Relaxed structures: P63/m Ba4Ta2O9(10-12) on Pmc21 ScAlN2(010) [wurtzite (10-10)]

1 cell of Ba4Ta2O9(10-12) on 7 of ScAlN2(010), with [1-210] along [10-1]; the film is strained by +1.3% and −4.3% in the plane and +1.5% along its normal. The learned potential PET-MAD placed the film on the substrate, for up to three pairs of terminations. DFT then relaxed up to 6 Å on each side of the interface, with the rest of the substrate held and the rest of the film rigid, and the same atoms of each slab alone.

The interface (56 Al, 40 Ba, 112 N, 90 O, 56 Sc and 20 Ta atoms), relaxed in r2SCAN+rVV10:
374
Lattice="3.3217 4.9339 0 -16.6087 9.8678 0 0 0 60.48" pbc="T T F"
N -3.328 2.862 7.323
N -0.006 2.862 7.323
Sc -6.649 4.903 7.298
Sc -3.328 4.903 7.298
Sc -0.006 4.903 7.298
N -9.972 7.796 7.323
N -6.65 7.796 7.323
N -3.328 7.796 7.323
Sc -13.293 9.837 7.298
Sc -9.971 9.837 7.298
Sc -6.649 9.837 7.298
N -13.293 12.73 7.323
N -9.972 12.73 7.323
Sc -13.293 14.771 7.298
Al -1.667 2.433 8.16
Al -11.633 7.367 8.16
Al -8.311 7.367 8.16
Al -4.989 7.367 8.16
Al -1.667 7.367 8.16
Al -14.954 12.3 8.16
Al -11.633 12.3 8.16
N -8.311 5.445 8.305
N -4.989 5.445 8.305
N -1.667 5.445 8.305
N 1.654 5.445 8.305
N -14.954 10.379 8.305
N -11.633 10.379 8.305
N -8.311 10.379 8.305
N -4.988 2.97 9.974
N -1.666 2.97 9.974
N 1.655 2.97 9.974
N -11.631 7.904 9.974
N -8.31 7.904 9.974
N -4.988 7.904 9.974
N -11.631 12.838 9.974
Al -4.988 4.844 10.094
Al -1.666 4.844 10.094
Al 1.656 4.844 10.094
Al -14.953 9.778 10.094
Al -11.631 9.778 10.094
Al -8.309 9.778 10.094
Al -4.988 9.778 10.094
N -0.005 0.309 10.999
Sc -3.325 2.473 11.046
Sc -0.004 2.473 11.046
N -6.648 5.243 10.999
N -3.326 5.243 10.999
N -0.005 5.243 10.999
Sc -9.969 7.407 11.046
Sc -6.647 7.407 11.046
Sc -3.325 7.407 11.046
N -13.291 10.177 10.999
N -9.97 10.177 10.999
N -6.648 10.177 10.999
Sc -13.291 12.341 11.046
Sc -9.969 12.341 11.046
Sc 0 0.003 13.116
Sc -6.644 4.937 13.116
Sc -3.322 4.937 13.116
Sc 0 4.937 13.116
Sc -13.287 9.871 13.116
Sc -9.965 9.871 13.116
Sc -6.644 9.871 13.116
N -3.322 2.775 13.164
N 0 2.775 13.164
N -9.965 7.709 13.164
N -6.643 7.709 13.164
N -3.322 7.709 13.164
N -13.287 12.643 13.164
N -9.965 12.643 13.164
Al -1.661 2.375 14.091
Al -11.626 7.309 14.091
Al -8.304 7.309 14.091
Al -4.983 7.309 14.091
Al -1.661 7.309 14.091
Al -14.948 12.243 14.091
Al -11.626 12.243 14.091
N -8.304 5.431 14.21
N -4.983 5.431 14.21
N -1.661 5.431 14.21
N 1.661 5.431 14.21
N -14.948 10.365 14.21
N -11.626 10.364 14.21
N -8.304 10.364 14.21
N -4.983 2.964 15.862
N -1.661 2.964 15.862
N 1.661 2.964 15.862
N -11.626 7.898 15.862
N -8.304 7.897 15.862
N -4.983 7.898 15.862
N -11.626 12.831 15.862
Al -4.983 4.842 15.981
Al -1.661 4.842 15.981
Al 1.661 4.842 15.981
Al -14.948 9.776 15.981
Al -11.626 9.776 15.981
Al -8.304 9.776 15.981
Al -4.983 9.776 15.981
N 0 0.308 16.908
N -6.644 5.242 16.908
N -3.322 5.242 16.908
N 0 5.242 16.908
N -13.287 10.176 16.908
N -9.965 10.176 16.908
N -6.644 10.176 16.908
Sc -3.322 2.47 16.956
Sc 0 2.47 16.956
Sc -9.965 7.404 16.956
Sc -6.644 7.404 16.956
Sc -3.322 7.404 16.956
Sc -13.287 12.338 16.956
Sc -9.965 12.338 16.956
Sc 0 0.003 19.031
Sc -6.644 4.937 19.031
Sc -3.322 4.937 19.031
Sc 0 4.937 19.031
Sc -13.287 9.871 19.031
Sc -9.965 9.871 19.031
Sc -6.644 9.871 19.031
N -3.322 2.775 19.079
N 0 2.775 19.079
N -9.965 7.709 19.079
N -6.643 7.709 19.079
N -3.322 7.709 19.079
N -13.287 12.643 19.079
N -9.965 12.643 19.079
Al -1.661 2.375 20.006
Al -11.626 7.309 20.006
Al -8.304 7.309 20.006
Al -4.983 7.309 20.006
Al -1.661 7.309 20.006
Al -14.948 12.243 20.006
Al -11.626 12.243 20.006
N -8.304 5.431 20.125
N -4.983 5.431 20.125
N -1.661 5.431 20.125
N 1.661 5.431 20.125
N -14.948 10.365 20.125
N -11.626 10.364 20.125
N -8.304 10.364 20.125
N -4.983 2.964 21.777
N -1.661 2.964 21.777
N 1.661 2.964 21.777
N -11.626 7.898 21.777
N -8.304 7.897 21.777
N -4.983 7.898 21.777
N -11.626 12.831 21.777
Al -4.983 4.842 21.896
Al -1.661 4.842 21.896
Al 1.661 4.842 21.896
Al -14.948 9.776 21.896
Al -11.626 9.776 21.896
Al -8.304 9.776 21.896
Al -4.983 9.776 21.896
N 0 0.308 22.824
N -6.644 5.242 22.824
N -3.322 5.242 22.824
N 0 5.242 22.824
N -13.287 10.176 22.824
N -9.965 10.176 22.824
N -6.644 10.176 22.824
Sc -3.322 2.47 22.871
Sc 0 2.47 22.871
Sc -9.965 7.404 22.871
Sc -6.644 7.404 22.871
Sc -3.322 7.404 22.871
Sc -13.287 12.338 22.871
Sc -9.965 12.338 22.871
Sc -6.67 4.948 24.944
Sc -3.339 4.934 24.916
Sc 0.004 4.935 24.926
Sc -16.584 9.876 24.95
Sc -6.692 9.856 24.945
N -3.311 2.785 24.966
N 0.007 2.771 24.977
N -9.998 7.714 25.001
N -6.705 7.701 24.999
N -3.337 7.74 24.977
Sc -13.25 9.868 24.958
Sc -9.978 9.88 24.961
N -13.255 12.644 24.993
N -9.934 12.635 25.01
Al -1.665 2.365 25.898
N -1.681 5.468 25.938
Al -8.372 7.269 25.914
Al -5.002 7.305 25.854
Al -1.646 7.339 25.879
Al -14.94 12.247 25.882
Al -11.598 12.234 25.908
N -8.361 5.395 26.025
N -4.997 5.445 25.989
N 1.67 5.421 25.996
Al -11.613 7.321 25.989
N -14.902 10.375 26.01
N -11.606 10.353 26.1
N -8.331 10.359 26.076
N -4.926 3.063 27.641
N -5.019 7.846 27.644
N 1.619 2.942 27.669
N -1.663 2.997 27.659
Al -1.661 4.911 27.71
N -8.437 7.787 27.731
N -11.553 12.864 27.666
Al 1.576 4.853 27.804
Al -4.93 4.965 27.821
N -11.545 7.924 27.811
Al -8.399 9.707 27.82
Al -5.031 9.734 27.811
Al -14.889 9.849 27.819
Al -11.569 9.862 27.954
N -0.068 5.407 28.547
N 0.01 0.179 28.601
Sc -3.279 7.576 28.619
Sc -0.05 2.294 28.71
N -6.675 5.231 28.658
N -3.266 5.474 28.674
Sc -6.703 7.332 28.65
N -6.727 9.927 28.739
Sc -13.294 12.543 28.664
Sc -3.3 2.486 28.773
N -13.272 10.312 28.792
N -9.911 10.365 28.82
Sc -9.932 12.447 28.751
Sc -9.952 7.059 28.932
O -0.526 2.702 30.634
O -3.328 2.604 30.936
O 1.5 4.944 30.919
Ba -1.637 5.161 30.935
O -9.344 7.078 30.923
Ba -8.542 9.638 31.149
Ta -1.688 1.619 31.733
O -4.156 4.973 32.427
Ba -4.888 7.354 32.423
Ba -14.871 9.616 32.524
O -2.298 7.277 32.724
Ba 1.006 3.453 32.791
Ta -8.984 6.64 32.821
O -7.412 7.727 32.811
O -0.222 1.155 32.886
Ta -3.938 3.221 32.931
O -8.208 4.96 33.034
O -7.578 10.971 33.03
O -1.861 3.449 33.075
O 0.224 6.072 33.167
O -10.185 8.657 33.156
O -13.061 7.971 33.322
Ba -11.311 10.914 33.964
Ta -11.461 7.584 34.249
O -13.039 13.28 34.181
Ba -1.996 5.548 34.732
O -4.131 3.466 34.805
O -14.227 10.887 34.775
O -9.258 6.854 34.865
Ba -7.453 8.985 35.048
Ba -1.071 1.433 35.224
O 0.872 3.469 35.307
Ba -6.753 4.906 35.315
O -4.967 6.921 35.321
O -8.878 11.136 35.386
O -11.537 8.905 35.62
Ta -13.917 12.535 35.696
O 0.155 5.68 36.678
O -12.37 12.04 36.69
O 2.658 4.395 36.969
Ba -14.409 9.382 36.996
Ta -4.784 7.166 37.218
O -3.063 7.965 37.198
O -5.651 9.067 37.159
Ba -3.765 3.099 37.278
Ta 0.578 3.977 37.338
Ba -10.405 10.505 37.278
O -1.143 3.187 37.355
O -15.164 11.941 37.403
Ba -9.718 6.694 37.557
O -6.863 6.743 37.588
O -4.348 5.462 37.867
O -8.439 8.974 37.865
O -12.377 9.545 38.736
Ta -6.905 8.458 38.845
Ba -0.595 1.243 39.09
O 0.875 4.292 39.181
O -5.028 7.619 39.333
O -10.359 11.968 39.39
Ba -6.687 4.876 39.527
Ba -13.368 12.233 39.518
O -15.031 9.477 39.714
O -6.364 10.068 39.661
O -4.33 2.956 39.865
Ba -2.85 5.996 39.953
Ta -13.153 8.652 40.204
O -7.681 7.565 40.312
O 0.909 1.779 41.17
O -11.616 8.138 41.182
O -13.196 10.361 41.461
Ba -10.333 10.414 41.488
Ta -4.03 3.265 41.71
O -2.309 4.063 41.69
O -4.897 5.165 41.651
Ba 0.311 4.131 41.77
Ba -9.651 6.603 41.77
Ta -15.277 9.943 41.831
O -13.676 14.087 41.848
O -11.088 12.973 41.895
Ba -5.642 7.726 42.049
O -2.787 7.775 42.08
O -7.685 5.072 42.357
O -0.272 6.494 42.359
O -8.301 10.578 43.228
Ta -6.151 4.556 43.337
Ba -13.128 12.143 43.582
O -14.98 10.258 43.673
O -4.274 3.717 43.825
O -9.605 8.067 43.882
Ba -2.611 5.908 44.019
Ba -12.614 8.332 44.01
O -5.61 6.166 44.153
O -10.955 10.509 44.207
Ba -2.096 2.095 44.446
O -0.255 3.988 44.357
Ta -9.077 9.684 44.696
O -3.606 8.597 44.804
O -7.54 9.17 45.674
O -11.624 12.679 45.663
Ba -9.579 6.513 45.98
O -9.121 11.393 45.953
O -0.821 6.197 46.143
Ta 0.046 4.297 46.202
O 1.766 5.096 46.182
Ba -5.576 7.635 46.262
Ba -15.543 10.098 46.262
O -12.922 10.185 46.34
Ta -11.201 10.976 46.323
O -10.334 9.071 46.387
Ba -4.888 3.824 46.541
O -2.033 3.873 46.572
O -3.609 6.104 46.849
O 0.482 2.592 46.851
Ta -2.055 5.587 47.846
O -4.48 9.174 48.088
O -6.893 6.972 48.226
O -11.029 11.239 48.201
O -0.269 4.783 48.297
Ba -12.828 8.461 48.277
Ba -8.534 9.307 48.421
Ba -1.495 1.741 48.489
O -9.707 6.341 48.579
O -1.723 7.278 48.686
O -15.648 9.575 48.698
Ba -14.065 12.487 48.857
Ta -7.861 5.699 49.292
O -2.961 4.949 49.411
Ba -4.747 7.223 49.696
O -10.82 8.501 49.791
O -6.297 5.252 50.346
O -8.222 7.463 50.429
O 0.542 1.975 50.455
O -13.626 10.188 50.491
O 2.266 4.71 50.6
Ta -15.477 9.784 50.622
Ta -10.2 6.957 50.67
O -5.833 9.922 50.74
Ba -4.453 3.513 50.763
O -8.499 10.83 50.797
O -2.342 2.248 50.92
Ba -0.427 4.563 50.956
O -12.233 12.864 51.01
Ba -11.142 10.641 51.081
Ta -1.027 1.392 52.089
Ba -7.71 8.872 52.271
O -10.048 7.704 52.367
O -15.914 10.265 52.527
Ba -14.497 12.772 52.73
O -0.483 2.94 52.945
O 1.15 5.3 53.087

The strained slab of P63/m Ba4Ta2O9(10-12) alone (40 Ba, 90 O and 20 Ta atoms), relaxed in r2SCAN+rVV10:
150
Lattice="3.3217 4.9339 0 -16.6087 9.8678 0 0 0 35.84" pbc="T T F"
O -0.59 3.073 6.566
O 1.039 5.464 6.72
Ba -1.561 5.488 6.958
O -3.459 3.062 7.162
O -9.303 5.552 7.341
Ba -8.345 9.364 7.412
Ta -1.735 2.075 7.589
Ba -4.922 7.622 8.631
Ba 0.985 3.853 8.741
O -3.799 5.39 8.688
O -0.437 1.195 8.766
O -7.567 7.428 8.894
O -10.221 8.296 8.91
Ba -14.915 9.838 8.924
Ta -9.18 6.349 9.025
Ta -3.897 3.534 9.075
O -1.689 3.667 9.069
O 0.009 6.416 9.223
O -2.421 8.082 9.225
O -13.072 8.088 9.333
O -7.831 10.779 9.256
O -5.239 9.751 9.925
Ba -11.332 11.086 10.038
O -13.089 13.296 10.264
Ta -11.505 7.633 10.38
Ba -2.011 5.781 10.838
O -3.677 3.723 10.986
O -14.335 10.98 11.017
O -9.654 6.99 11.097
Ba -1.258 1.721 11.2
Ba -7.528 8.955 11.271
O 0.829 3.603 11.385
Ba -6.564 4.883 11.443
O -5.021 7.018 11.482
O -9.146 11.302 11.455
O -11.552 9.091 11.581
Ta -13.993 12.677 11.848
O 0.093 5.795 12.823
O -12.432 12.154 12.835
O 2.596 4.509 13.114
Ba -14.471 9.496 13.141
O -3.126 8.079 13.343
O -5.713 9.181 13.303
Ba -3.827 3.213 13.422
Ta -4.846 7.28 13.363
Ba -10.468 10.619 13.422
O 1.383 2.187 13.547
O -1.205 3.301 13.5
Ta 0.516 4.091 13.483
Ba -9.78 6.808 13.702
O -6.925 6.857 13.732
O -4.41 5.576 14.011
O -8.501 9.088 14.009
O -12.439 9.66 14.881
Ta -6.967 8.572 14.989
Ba -0.657 1.357 15.235
O 0.813 4.406 15.326
O -5.09 7.733 15.478
O -10.421 12.083 15.534
Ba -6.749 4.99 15.672
Ba -13.43 12.347 15.663
O -6.426 10.182 15.806
O -15.093 9.591 15.859
O -4.392 3.07 16.01
Ba -2.913 6.11 16.098
Ta -13.215 8.766 16.349
O -7.744 7.679 16.456
O 0.847 1.893 17.315
O -11.678 8.252 17.327
O -13.258 10.475 17.606
Ba -10.395 10.529 17.633
O -2.371 4.178 17.835
O -4.959 5.279 17.796
Ta -4.092 3.379 17.855
Ba 0.249 4.246 17.914
Ba -9.713 6.717 17.914
O 2.871 4.333 17.992
Ta -15.339 10.057 17.975
O -11.15 13.087 18.04
Ba -5.704 7.84 18.194
O -2.85 7.889 18.224
O -7.747 5.186 18.501
O -0.334 6.608 18.503
O -8.363 10.692 19.373
Ta -6.213 4.67 19.481
Ba -13.19 12.257 19.727
O -15.042 10.372 19.818
O -4.336 3.831 19.97
O -9.668 8.181 20.027
Ba -2.674 6.022 20.164
Ba -12.676 8.446 20.155
O -5.672 6.28 20.298
O -11.017 10.623 20.351
O -0.317 4.103 20.502
Ba -2.158 2.209 20.59
Ta -9.139 9.798 20.841
O -3.668 8.711 20.948
O -7.603 9.284 21.819
O -11.686 12.793 21.807
Ba -9.641 6.627 22.125
O -9.183 11.507 22.098
Ta -0.016 4.411 22.347
O 1.704 5.21 22.327
O -0.883 6.311 22.288
Ba -5.638 7.749 22.407
Ba -15.606 10.212 22.407
O -10.396 9.185 22.532
O -12.984 10.299 22.485
Ta -11.263 11.09 22.467
Ba -4.95 3.938 22.686
O -2.095 3.988 22.717
O 0.42 2.706 22.995
O -3.671 6.218 22.994
Ta -2.117 5.701 23.99
O -4.542 9.289 24.233
O -11.091 11.353 24.346
O -0.331 4.897 24.441
O -6.955 7.086 24.37
Ba -12.89 8.576 24.422
Ba -1.557 1.855 24.633
Ba -8.597 9.421 24.566
O -9.769 6.455 24.724
O -1.785 7.392 24.83
O -15.71 9.69 24.842
Ba -14.127 12.601 25.002
Ta -7.923 5.813 25.436
O -3.023 5.063 25.556
Ba -4.809 7.337 25.841
O -10.882 8.616 25.936
O -6.359 5.366 26.49
O 0.48 2.089 26.6
O -8.284 7.577 26.574
O -13.688 10.302 26.636
O 2.204 4.824 26.744
Ta -10.262 7.071 26.815
Ta -15.539 9.898 26.767
Ba -4.515 3.627 26.908
O -5.895 10.036 26.885
O -8.561 10.945 26.942
O -2.404 2.363 27.065
Ba -0.489 4.677 27.101
Ba -11.204 10.755 27.226
O -12.295 12.978 27.155
Ta -1.089 1.506 28.234
Ba -7.772 8.986 28.416
O -10.11 7.818 28.512
O -15.976 10.379 28.672
Ba -14.559 12.886 28.875
O -0.545 3.054 29.089
O 1.088 5.414 29.232
